Relaxed structures from a DFT study of interstitial H in amorphous InGaZnO4

They can include metastable forms and reference structures, such as a clean host or a free molecule. Learned potentials proposed many of the starting structures, and made any amorphous part.

A periodic cell (Ga24HIn24O96Zn24, charge +1), relaxed in HSE06:
169
Lattice="12.8387 0 0 0 12.8387 0 0 0 12.8387" pbc="T T T"
O 2.445 6.088 0.082
O 12.632 9.323 0.132
In 12.661 12.62 0.173
O 6.669 3.764 0.391
In 6.594 12.251 0.372
O 9.832 6.596 0.464
Zn 3.046 10.579 0.464
Zn 11.384 2.825 0.593
O 9.919 9.704 0.598
O 7.099 10.033 0.585
In 0.824 7.63 0.684
In 1.621 2.377 0.816
In 8.492 8.205 0.763
Ga 5.219 2.769 0.851
O 2.732 8.558 0.948
Zn 9.413 11.574 0.898
O 4.956 6.157 1.047
O 5.461 0.999 1.114
O 1.503 11.67 1.306
O 4.742 11.211 1.384
Zn 8.371 3.611 1.471
O 12.604 1.548 1.573
Ga 3.395 5.234 1.558
O 11.247 11.888 1.588
Zn 11.627 9.968 1.68
Zn 10.899 6.045 1.99
O 7.994 12.344 1.954
O 1.927 4.04 2.066
O 10.561 4.074 2.105
Zn 4.234 -0.001 2.248
O 12.767 6.701 2.338
O 2.639 1.233 2.373
O 4.597 3.663 2.424
In 6.101 9.947 2.443
O 7.421 8.151 2.569
Zn 5.987 6.71 2.651
O 7.65 5.171 2.78
Ga 3.09 8.161 2.779
O 7.569 2.368 2.881
Ga 1.717 12.47 2.933
Zn 11.708 0.393 2.981
O 2.817 6.336 3.01
O 4.823 8.461 3.168
Ga 8.3 0.748 3.256
O 9.957 6.922 3.492
H 10.875 8.373 3.502
O 1.758 9.168 3.489
O 10.142 1.376 3.614
In 3.023 2.843 3.619
In 0.786 5.177 3.57
O 11.446 9.184 3.562
Ga 10.693 3.158 3.684
In 6.296 3.813 3.676
Zn 0.269 8.103 3.946
O 3.223 11.966 3.958
Ga 8.862 5.586 4.105
Zn 8.545 8.204 4.101
O 0.363 12.733 4.074
O 12.384 3.576 4.287
O 5.366 5.711 4.294
O 6.147 10.532 4.406
O 9.441 3.973 4.808
O 2.343 4.379 4.788
O 8.208 12.664 4.831
O 4.391 1.999 4.9
Ga 3.58 5.783 4.933
Zn 2.301 10.344 4.912
O 0.059 6.578 5.029
Zn 5.074 8.97 5.148
O 8.963 9.476 5.348
Zn 4.159 0.093 5.415
O 3.357 7.505 5.452
In 10.904 10.025 5.58
Zn 9.781 0.647 5.734
O 6.717 3.804 5.734
O 8.243 6.383 5.665
Ga 7.051 11.482 5.671
O 10.981 12.034 5.683
O 0.631 10.357 5.989
O 3.726 10.035 6.245
In 0.098 12.38 6.184
In 12.559 3.17 6.317
Ga 8.442 3.33 6.254
In 6.204 6.043 6.349
O 6.175 8.097 6.447
O 5.853 12.792 6.403
O 10.732 2.308 6.53
In 4.809 3.057 6.625
O 0.691 1.437 6.71
O 4.227 5.052 6.654
Ga 12.791 6.436 6.809
Zn 7.969 8.788 6.89
O 2.819 12.683 6.95
O 8.418 1.584 6.979
O 0.716 4.733 7.165
O 11.446 8.981 7.24
Zn 9.329 6.094 7.338
In 3.076 8.175 7.334
O 7.333 10.624 7.312
Ga 6.841 0.873 7.665
O 11.242 5.92 7.699
O 0.98 7.717 7.66
Ga 3.309 11.112 7.688
O 3.11 2.708 7.81
O 8.725 4.255 7.828
Ga 2.069 1.241 7.888
Ga 0.258 9.751 7.858
O 6.03 2.458 8.153
O 12.511 11.543 8.217
In 2.437 4.59 8.294
O 8.861 7.727 8.321
Zn 5.954 9.845 8.414
In 9.993 2.282 8.478
O 6.211 5.88 8.521
O 2.133 9.895 8.461
O 3.015 6.472 8.778
O 4.593 8.51 8.845
Zn 10.535 8.758 8.942
O 4.518 11.194 9.044
O 11.902 3.157 9.143
Ga 11.752 5 9.217
O 7.109 0.076 9.272
In 6.991 3.97 9.295
Ga 4.779 6.716 9.323
O 10.283 0.479 9.504
O 1.369 0.783 9.517
Ga 1.068 7.554 9.585
Ga 11.373 11.842 9.599
O 0.534 5.777 9.718
O 12.655 8.963 9.7
O 10.011 10.543 9.827
O 8.684 2.72 10.082
O 7.155 9.417 10.1
In 8.117 11.358 10.147
Zn 5.348 12.659 10.062
In 8.089 7.44 10.239
Zn 3.508 9.767 10.203
O 2.264 3.682 10.299
O 3.977 1.034 10.648
O 5.364 3.874 10.647
O 10.609 5.253 10.622
In 0.158 2.137 10.659
O 7.74 5.404 10.797
Ga 2.429 0.054 10.895
Ga 3.867 2.9 10.918
O 10.091 8.056 10.874
O 2.084 8.192 11.013
O 4.643 6.56 11.127
Zn 0.74 9.96 11.232
O 12.126 11.399 11.292
In 9.501 1.275 11.402
Zn 9.167 4.201 11.367
O 2.419 11.118 11.356
O 6.151 11.454 11.383
In 1.232 5.08 11.587
Zn 10.863 9.766 11.677
Ga 10.868 6.654 11.784
Ga 6.245 9.489 11.809
O 11.515 1.281 11.881
O 4.444 9.231 11.908
O 8.625 12.376 12.04
O 1.414 0.951 12.125
O 7.098 7.679 12.13
In 6.064 5.445 12.151
O 12.601 6.465 12.232
Ga 3.533 7.6 12.21
O 0.236 3.467 12.351
O 9.475 2.926 12.794
O 3.6 3.087 12.782

A periodic cell (Ga24HIn24O96Zn24, charge +1), relaxed in r2SCAN:
169
Lattice="12.8387 0 0 0 12.8387 0 0 0 12.8387" pbc="T T T"
O 2.385 6.098 0.15
O 12.614 9.413 0.159
In 12.686 12.569 0.157
O 9.713 6.478 0.344
O 6.651 3.759 0.42
In 6.585 12.225 0.35
O 7.121 9.997 0.519
Zn 3.115 10.572 0.465
Zn 11.343 2.713 0.583
In 0.811 7.712 0.618
In 8.472 8.191 0.643
O 9.948 9.662 0.596
In 1.599 2.394 0.823
Ga 5.182 2.77 0.857
Zn 9.421 11.532 0.868
O 2.74 8.571 0.987
O 5.445 0.995 1.095
O 4.932 6.2 1.079
O 1.572 11.669 1.273
O 4.807 11.182 1.41
Zn 8.335 3.502 1.472
O 12.613 1.508 1.579
Ga 3.378 5.248 1.6
O 11.236 11.89 1.563
Zn 11.611 9.954 1.813
Zn 10.658 5.802 1.854
O 7.995 12.295 1.948
O 10.451 3.893 2.059
O 1.865 4.072 2.107
O 12.567 6.648 2.249
Zn 4.275 12.821 2.263
O 2.646 1.249 2.361
O 4.546 3.686 2.422
In 6.24 9.909 2.46
O 7.621 8.172 2.566
Zn 6.07 6.703 2.681
O 7.541 5.188 2.819
Ga 3.119 8.18 2.82
O 7.52 2.324 2.901
H 12.156 7.232 2.919
Ga 1.738 12.476 2.9
Zn 11.693 0.374 2.972
O 2.756 6.364 3.042
O 4.904 8.408 3.155
Ga 8.297 0.71 3.256
O 10.068 6.626 3.497
O 1.861 9.289 3.504
O 10.139 1.358 3.641
In 2.97 2.856 3.635
In 0.79 5.291 3.639
O 11.427 9.298 3.635
Ga 10.639 3.168 3.736
In 6.232 3.768 3.726
Zn 9.302 8.355 3.68
O 3.283 12.057 3.948
O 0.371 12.682 4.043
Ga 8.72 5.629 4.175
O 12.312 3.716 4.315
O 5.332 5.703 4.354
O 6.081 10.573 4.404
Zn 0.317 8.747 4.523
O 9.313 3.957 4.78
O 2.326 4.398 4.841
O 8.244 12.615 4.831
O 4.43 2.064 4.888
Zn 2.544 10.434 4.88
Ga 3.562 5.801 4.984
O 0.142 6.849 4.977
Zn 5.128 8.945 5.123
O 8.863 9.432 5.154
Zn 4.223 0.148 5.41
O 3.366 7.546 5.448
In 10.737 10.102 5.552
Zn 9.787 0.684 5.726
Ga 7.071 11.446 5.666
O 10.999 12.088 5.749
O 6.668 3.809 5.801
O 8.194 6.357 5.783
O 0.756 10.245 5.925
In 0.164 12.318 6.14
In 12.553 3.201 6.34
Ga 8.412 3.331 6.272
O 3.833 10.064 6.28
In 6.171 6.045 6.418
O 5.868 12.768 6.413
O 10.697 2.369 6.484
O 6.097 8.121 6.556
O 0.671 1.434 6.656
In 4.776 3.076 6.676
Ga 12.771 6.511 6.742
Zn 7.988 8.663 6.697
O 4.176 5.091 6.753
O 2.794 12.685 6.899
O 8.406 1.577 6.974
O 0.724 4.818 7.096
O 11.432 9.006 7.168
In 3.11 8.219 7.342
O 7.421 10.561 7.274
Zn 9.336 6.06 7.364
O 0.984 7.752 7.641
Ga 6.841 0.864 7.674
O 11.249 5.938 7.657
Ga 3.345 11.151 7.697
O 3.049 2.724 7.808
Ga 0.276 9.7 7.837
Ga 2.029 1.238 7.863
O 8.721 4.236 7.861
O 5.994 2.425 8.2
O 12.585 11.508 8.162
In 2.396 4.63 8.313
O 8.873 7.734 8.267
Zn 5.996 9.751 8.303
In 10.002 2.291 8.46
O 2.168 9.916 8.469
O 6.221 5.932 8.611
O 2.958 6.537 8.835
O 4.592 8.527 8.916
Zn 10.528 8.753 8.898
O 4.587 11.209 9.014
O 11.957 3.157 9.055
Ga 11.768 5.002 9.17
O 7.151 0.082 9.283
In 6.991 3.94 9.331
Ga 4.743 6.73 9.386
O 10.347 0.473 9.452
O 1.355 0.757 9.495
Ga 11.424 11.826 9.537
Ga 1.117 7.539 9.586
O 0.538 5.767 9.715
O 12.665 8.938 9.675
O 10.057 10.53 9.778
Zn 5.372 12.682 10.048
O 8.69 2.685 10.072
O 7.147 9.386 10.061
In 8.128 11.296 10.079
In 8.038 7.383 10.154
Zn 3.57 9.827 10.201
O 2.232 3.679 10.308
O 3.985 1.043 10.629
In 0.156 2.134 10.647
O 10.604 5.214 10.565
O 5.349 3.878 10.666
O 7.758 5.355 10.818
Ga 2.437 0.057 10.883
Ga 3.848 2.905 10.92
O 10.056 8.058 10.851
O 2.007 8.168 11.119
O 4.556 6.504 11.175
Zn 0.771 9.96 11.198
O 12.17 11.389 11.234
O 2.451 11.119 11.339
In 9.493 1.202 11.358
Zn 9.182 4.161 11.386
O 6.115 11.434 11.355
In 1.201 5.084 11.619
Ga 10.833 6.633 11.718
Zn 10.9 9.756 11.679
Ga 6.224 9.481 11.762
O 11.512 1.249 11.874
O 4.421 9.23 11.92
O 8.627 12.295 12.008
O 1.417 0.959 12.11
O 7.023 7.631 12.061
In 6.068 5.464 12.185
O 12.545 6.464 12.263
Ga 3.527 7.594 12.275
O 0.185 3.462 12.359
O 9.425 2.838 12.767
O 3.566 3.104 12.784

A periodic cell (Ga24HIn24O96Zn24, charge +1), relaxed in HSE06:
169
Lattice="12.8387 0 0 0 12.8387 0 0 0 12.8387" pbc="T T T"
O 2.396 6.1 0.12
O 12.62 9.39 0.163
In 12.69 12.579 0.163
O 6.646 3.761 0.42
O 9.738 6.522 0.354
In 6.58 12.227 0.376
O 7.109 10.011 0.539
Zn 3.098 10.577 0.472
Zn 11.351 2.724 0.581
In 0.815 7.697 0.621
O 9.94 9.682 0.6
In 8.477 8.213 0.65
In 1.604 2.396 0.819
Ga 5.186 2.766 0.858
Zn 9.428 11.556 0.867
O 2.732 8.56 0.974
O 5.445 0.994 1.101
O 4.941 6.168 1.067
O 1.562 11.687 1.288
O 4.797 11.182 1.416
Zn 8.333 3.484 1.456
O 12.623 1.518 1.576
Ga 3.375 5.254 1.583
O 11.249 11.895 1.559
Zn 11.613 9.96 1.815
Zn 10.642 5.801 1.865
O 8.007 12.331 1.936
O 10.451 3.889 2.066
O 1.88 4.074 2.091
O 12.577 6.638 2.251
Zn 4.262 12.822 2.264
O 2.638 1.263 2.366
O 4.562 3.672 2.425
In 6.212 9.892 2.455
O 7.615 8.173 2.551
Zn 6.069 6.689 2.673
O 7.55 5.188 2.838
Ga 3.116 8.172 2.809
O 7.524 2.327 2.9
H 12.164 7.214 2.921
Ga 1.727 12.5 2.91
Zn 11.698 0.381 2.966
O 2.752 6.362 3.021
O 4.897 8.396 3.144
Ga 8.3 0.717 3.262
O 10.059 6.613 3.511
O 1.874 9.277 3.512
O 10.141 1.358 3.646
In 2.986 2.867 3.622
In 0.795 5.286 3.632
O 11.448 9.303 3.643
Ga 10.639 3.164 3.74
In 6.243 3.775 3.713
Zn 9.268 8.33 3.689
O 3.268 12.071 3.952
O 0.365 12.697 4.055
Ga 8.729 5.603 4.195
O 12.313 3.715 4.314
O 5.325 5.689 4.345
O 6.087 10.557 4.388
Zn 0.328 8.734 4.525
O 9.32 3.934 4.795
O 2.323 4.401 4.812
O 8.23 12.617 4.827
O 4.393 2.063 4.904
Zn 2.534 10.444 4.881
Ga 3.562 5.793 4.979
O 0.151 6.827 4.98
Zn 5.125 8.935 5.125
O 8.885 9.398 5.172
Zn 4.197 0.16 5.431
O 3.36 7.53 5.453
In 10.741 10.09 5.54
Zn 9.784 0.674 5.729
Ga 7.046 11.451 5.654
O 6.659 3.789 5.779
O 8.191 6.312 5.798
O 10.989 12.067 5.755
O 0.753 10.262 5.93
In 0.137 12.317 6.146
In 12.568 3.176 6.318
Ga 8.391 3.331 6.28
O 3.826 10.055 6.279
In 6.163 6.022 6.402
O 5.871 12.782 6.404
O 10.727 2.347 6.507
O 6.098 8.078 6.525
O 0.68 1.417 6.659
In 4.773 3.069 6.673
O 4.166 5.066 6.726
Ga 12.786 6.48 6.742
Zn 7.964 8.663 6.705
O 2.814 12.682 6.936
O 8.415 1.579 6.974
O 0.719 4.782 7.107
O 11.429 9.038 7.175
O 7.383 10.547 7.243
In 3.107 8.208 7.336
Zn 9.335 6.059 7.386
O 0.98 7.741 7.633
Ga 6.848 0.865 7.668
O 11.258 5.933 7.657
Ga 3.343 11.131 7.7
O 3.051 2.718 7.808
Ga 0.271 9.711 7.837
Ga 2.032 1.235 7.872
O 8.718 4.225 7.863
O 6.009 2.432 8.179
O 12.584 11.519 8.174
In 2.407 4.621 8.3
O 8.86 7.731 8.293
Zn 5.991 9.78 8.337
In 10.007 2.297 8.459
O 2.165 9.897 8.458
O 6.177 5.87 8.571
O 2.966 6.522 8.81
O 4.596 8.513 8.891
Zn 10.511 8.785 8.891
O 4.57 11.194 9.029
O 11.935 3.166 9.103
Ga 11.771 5.01 9.176
O 7.137 0.055 9.263
In 6.984 3.944 9.324
Ga 4.745 6.72 9.363
O 10.373 0.502 9.471
O 1.353 0.784 9.51
Ga 11.418 11.834 9.546
Ga 1.112 7.546 9.568
O 0.535 5.779 9.719
O 12.673 8.947 9.67
O 10.04 10.558 9.781
O 8.689 2.689 10.064
O 7.156 9.413 10.081
In 8.126 11.32 10.126
Zn 5.364 12.669 10.057
In 8.071 7.419 10.194
Zn 3.549 9.804 10.201
O 2.271 3.716 10.3
O 3.977 1.043 10.629
O 10.601 5.253 10.561
In 0.131 2.123 10.657
O 5.371 3.856 10.681
O 7.742 5.384 10.801
Ga 2.429 0.066 10.889
Ga 3.854 2.905 10.922
O 10.075 8.078 10.861
O 2.032 8.178 11.077
O 4.584 6.519 11.158
Zn 0.766 9.963 11.195
O 12.163 11.394 11.247
Zn 9.18 4.182 11.349
O 2.441 11.128 11.341
In 9.503 1.229 11.359
O 6.132 11.454 11.381
In 1.211 5.083 11.601
Ga 10.852 6.652 11.726
Zn 10.906 9.768 11.69
Ga 6.226 9.493 11.776
O 11.511 1.251 11.892
O 4.427 9.228 11.914
O 8.634 12.333 12.008
O 1.41 0.961 12.116
O 7.047 7.658 12.07
In 6.062 5.449 12.168
Ga 3.523 7.596 12.243
O 0.209 3.461 12.342
O 12.564 6.461 12.259
O 9.439 2.87 12.745
O 3.572 3.089 12.784

A periodic cell (Ga24HIn24O96Zn24, charge +1), relaxed in r2SCAN:
169
Lattice="12.8387 0 0 0 12.8387 0 0 0 12.8387" pbc="T T T"
O 2.454 6.074 0.124
O 12.653 9.348 0.123
In 12.681 12.606 0.148
In 6.578 12.227 0.344
O 6.696 3.752 0.429
O 9.827 6.535 0.448
O 7.121 10 0.505
Zn 3.09 10.55 0.467
Zn 11.384 2.779 0.585
In 8.504 8.2 0.619
O 9.954 9.696 0.554
In 0.838 7.641 0.672
In 1.633 2.371 0.823
Ga 5.233 2.753 0.863
Zn 9.411 11.546 0.878
O 2.766 8.552 0.974
O 5.447 0.977 1.111
O 4.989 6.169 1.082
O 1.515 11.631 1.292
O 4.79 11.173 1.397
Zn 8.409 3.586 1.474
O 11.227 11.926 1.548
O 12.618 1.532 1.571
Ga 3.428 5.215 1.584
Zn 11.669 10.011 1.676
Zn 10.886 5.935 1.969
O 7.972 12.274 1.962
O 1.922 4.029 2.088
O 10.489 3.981 2.062
Zn 4.227 12.793 2.242
O 12.742 6.654 2.28
O 2.644 1.192 2.377
O 4.586 3.651 2.433
In 6.23 9.92 2.438
O 7.711 8.267 2.586
Zn 6.078 6.714 2.693
O 7.592 5.252 2.813
Ga 3.108 8.137 2.815
O 7.558 2.353 2.857
Ga 1.7 12.432 2.926
Zn 11.697 0.402 2.964
O 2.835 6.307 3.036
O 4.902 8.408 3.126
Ga 8.288 0.723 3.233
Zn 9.455 8.451 3.443
O 1.681 9.067 3.475
O 11.301 9.335 3.48
O 10.12 1.349 3.625
In 2.989 2.823 3.63
In 0.782 5.199 3.591
O 10.133 6.655 3.602
Ga 10.635 3.159 3.7
In 6.294 3.806 3.684
Zn 12.832 8.098 3.756
O 3.194 11.89 3.948
O 0.34 12.713 4.07
Ga 8.769 5.647 4.191
O 12.33 3.607 4.284
O 5.362 5.695 4.337
O 6.141 10.506 4.407
O 9.33 3.944 4.77
O 2.327 4.362 4.827
O 8.193 12.619 4.809
O 4.354 1.952 4.906
Ga 3.567 5.769 4.938
Zn 2.25 10.25 4.873
O 0.081 6.655 5.009
Zn 5.071 8.945 5.114
Zn 4.089 0.056 5.383
O 3.384 7.511 5.428
O 9.339 8.87 5.413
In 11.205 10.026 5.522
H 9.72 8.007 5.646
Zn 9.765 0.623 5.719
Ga 6.967 11.528 5.66
O 6.673 3.741 5.76
O 8.208 6.28 5.827
O 10.97 12.022 5.755
O 0.591 10.346 5.968
O 3.701 10.032 6.207
In 0.122 12.419 6.202
In 12.517 3.222 6.332
Ga 8.421 3.295 6.25
In 6.167 6.011 6.399
O 5.779 12.783 6.424
O 10.693 2.312 6.497
O 6.08 8.085 6.503
In 4.783 3.021 6.633
O 0.676 1.491 6.713
O 4.196 5.04 6.704
Ga 12.777 6.499 6.786
Zn 7.898 8.677 6.809
O 2.728 12.661 6.907
O 8.394 1.538 6.959
O 0.718 4.787 7.136
O 11.493 8.921 7.248
O 7.386 10.548 7.19
In 3.111 8.168 7.33
Zn 9.323 6 7.427
Ga 6.82 0.863 7.665
O 11.245 5.912 7.695
O 1.013 7.723 7.674
Ga 3.309 11.116 7.656
O 3.105 2.696 7.847
Ga 2.051 1.242 7.889
O 8.721 4.173 7.861
Ga 0.282 9.715 7.906
O 5.995 2.424 8.192
O 12.551 11.522 8.213
In 2.423 4.6 8.296
O 8.867 7.708 8.283
Zn 5.983 9.825 8.354
In 9.986 2.254 8.469
O 2.154 9.902 8.469
O 6.247 5.909 8.591
O 3.016 6.486 8.811
O 4.606 8.52 8.882
Zn 10.524 8.726 8.921
O 4.555 11.193 8.979
O 11.931 3.13 9.083
O 7.122 0.024 9.239
Ga 11.785 4.977 9.198
In 6.991 3.925 9.328
Ga 4.778 6.722 9.367
O 10.261 0.425 9.477
O 1.367 0.74 9.509
Ga 1.103 7.522 9.607
Ga 11.4 11.825 9.583
O 0.574 5.734 9.704
O 12.673 8.932 9.728
O 10.052 10.502 9.812
O 7.158 9.399 10.046
Zn 5.356 12.654 10.027
O 8.676 2.671 10.089
In 8.152 11.325 10.13
In 8.045 7.378 10.17
Zn 3.529 9.773 10.187
O 2.241 3.637 10.313
O 3.995 1.019 10.636
In 0.201 2.152 10.646
O 10.631 5.203 10.602
O 5.364 3.86 10.675
O 7.77 5.349 10.819
Ga 2.446 0.035 10.888
Ga 3.866 2.88 10.924
O 10.056 8.022 10.866
O 2.087 8.175 11.055
O 4.615 6.518 11.161
Zn 0.779 9.946 11.238
O 6.129 11.437 11.343
O 12.164 11.386 11.265
In 9.515 1.226 11.393
Zn 9.195 4.155 11.375
O 2.454 11.101 11.352
In 1.245 5.074 11.612
Zn 10.913 9.73 11.648
Ga 6.231 9.483 11.75
O 11.542 1.267 11.845
Ga 10.864 6.621 11.761
O 4.437 9.229 11.904
O 8.614 12.333 12.035
O 1.445 0.948 12.119
O 7.049 7.636 12.065
In 6.085 5.441 12.183
O 12.613 6.497 12.181
Ga 3.55 7.589 12.25
O 0.221 3.466 12.37
O 9.476 2.865 12.779
O 3.609 3.085 12.791

A periodic cell (Ga24HIn24O96Zn24, charge +1), relaxed in HSE06:
169
Lattice="12.8387 0 0 0 12.8387 0 0 0 12.8387" pbc="T T T"
O 2.462 6.072 0.097
O 12.658 9.334 0.135
In 12.683 12.613 0.155
O 6.691 3.749 0.428
In 6.574 12.226 0.368
O 9.852 6.584 0.454
O 7.106 10.015 0.525
Zn 3.077 10.551 0.475
Zn 11.389 2.786 0.582
In 8.512 8.225 0.635
O 9.945 9.721 0.552
In 0.838 7.63 0.674
In 1.636 2.371 0.819
Ga 5.234 2.745 0.865
Zn 9.42 11.577 0.869
O 2.758 8.538 0.961
O 5.449 0.971 1.119
O 4.996 6.135 1.07
O 1.51 11.651 1.304
O 4.782 11.169 1.406
Zn 8.408 3.562 1.457
O 11.239 11.931 1.546
O 12.626 1.54 1.566
Ga 3.424 5.218 1.568
Zn 11.66 10.014 1.681
O 7.987 12.31 1.947
Zn 10.874 5.934 1.977
O 1.935 4.028 2.072
O 10.484 3.976 2.067
Zn 4.22 12.791 2.248
O 12.751 6.641 2.277
O 2.639 1.206 2.38
O 4.6 3.635 2.436
In 6.212 9.902 2.438
O 7.724 8.285 2.583
Zn 6.066 6.695 2.689
O 7.59 5.258 2.837
Ga 3.107 8.127 2.801
O 7.564 2.357 2.861
Ga 1.692 12.458 2.934
Zn 11.699 0.411 2.959
O 2.838 6.303 3.019
O 4.898 8.395 3.116
Ga 8.291 0.73 3.239
Zn 9.453 8.436 3.473
O 1.692 9.053 3.48
O 11.314 9.324 3.496
O 10.122 1.353 3.628
In 3.007 2.83 3.618
In 0.783 5.187 3.576
O 10.125 6.64 3.614
Ga 10.627 3.162 3.705
In 6.302 3.809 3.673
Zn 0.008 8.078 3.765
O 3.18 11.909 3.952
O 0.334 12.726 4.077
Ga 8.769 5.633 4.212
O 12.325 3.609 4.278
O 5.35 5.678 4.33
O 6.137 10.499 4.392
O 9.33 3.931 4.789
O 2.319 4.359 4.796
O 8.188 12.618 4.804
O 4.321 1.953 4.924
Ga 3.561 5.76 4.932
Zn 2.241 10.257 4.871
O 0.089 6.624 5.01
Zn 5.067 8.937 5.117
Zn 4.076 0.063 5.404
O 3.376 7.493 5.436
O 9.357 8.862 5.432
In 11.21 10.033 5.52
Ga 6.96 11.519 5.646
Zn 9.764 0.621 5.718
O 6.659 3.726 5.739
H 9.752 8.012 5.671
O 8.201 6.252 5.844
O 10.967 12.015 5.755
O 0.584 10.369 5.973
O 3.69 10.017 6.207
In 0.101 12.426 6.207
In 12.54 3.193 6.302
Ga 8.393 3.3 6.257
In 6.153 5.99 6.383
O 5.795 12.786 6.412
O 10.733 2.288 6.519
O 6.087 8.048 6.47
In 4.778 3.016 6.633
O 0.7 1.476 6.708
O 4.182 5.016 6.677
Ga 12.799 6.455 6.785
Zn 7.887 8.655 6.801
O 2.756 12.657 6.945
O 8.405 1.545 6.954
O 0.717 4.744 7.15
O 7.363 10.521 7.162
In 3.098 8.153 7.326
O 11.484 8.97 7.259
Zn 9.323 5.997 7.446
Ga 6.832 0.86 7.655
O 11.255 5.907 7.692
O 1.001 7.707 7.668
Ga 3.308 11.093 7.659
Ga 2.059 1.237 7.901
O 3.111 2.691 7.854
O 8.719 4.164 7.861
Ga 0.273 9.736 7.912
O 6.013 2.427 8.168
O 12.55 11.541 8.225
In 2.431 4.587 8.293
O 8.853 7.702 8.309
Zn 5.984 9.835 8.373
In 9.993 2.266 8.464
O 2.145 9.883 8.456
O 6.203 5.849 8.552
O 3.022 6.467 8.788
O 4.606 8.503 8.853
Zn 10.501 8.761 8.915
O 4.542 11.174 8.99
O 11.909 3.141 9.135
Ga 11.785 4.985 9.205
O 7.109 12.835 9.217
In 6.981 3.926 9.32
Ga 4.779 6.711 9.345
O 10.287 0.46 9.488
O 1.364 0.767 9.524
Ga 1.087 7.531 9.594
Ga 11.395 11.839 9.592
O 0.568 5.746 9.709
O 12.678 8.948 9.725
O 10.034 10.534 9.817
Zn 5.349 12.638 10.032
O 8.675 2.678 10.077
O 7.162 9.419 10.064
In 8.076 7.41 10.211
Zn 3.52 9.756 10.184
In 8.141 11.343 10.164
O 2.269 3.665 10.311
O 3.986 1.015 10.635
O 10.623 5.247 10.597
In 0.179 2.143 10.658
O 5.379 3.838 10.685
O 7.75 5.375 10.803
Ga 2.437 0.041 10.895
Ga 3.869 2.876 10.927
O 10.074 8.045 10.871
O 2.101 8.174 11.021
O 4.643 6.531 11.145
Zn 0.773 9.95 11.242
Zn 9.191 4.176 11.337
O 12.157 11.395 11.275
In 9.523 1.251 11.386
O 2.447 11.108 11.353
O 6.142 11.451 11.366
In 1.249 5.073 11.597
Zn 10.912 9.751 11.655
Ga 10.881 6.645 11.767
Ga 6.233 9.49 11.764
O 11.538 1.266 11.863
O 4.442 9.222 11.895
O 8.617 12.37 12.028
O 1.437 0.95 12.126
O 7.077 7.664 12.079
In 6.075 5.42 12.167
O 12.628 6.494 12.179
Ga 3.544 7.587 12.219
O 0.24 3.466 12.357
O 9.488 2.893 12.752
O 3.616 3.068 12.791
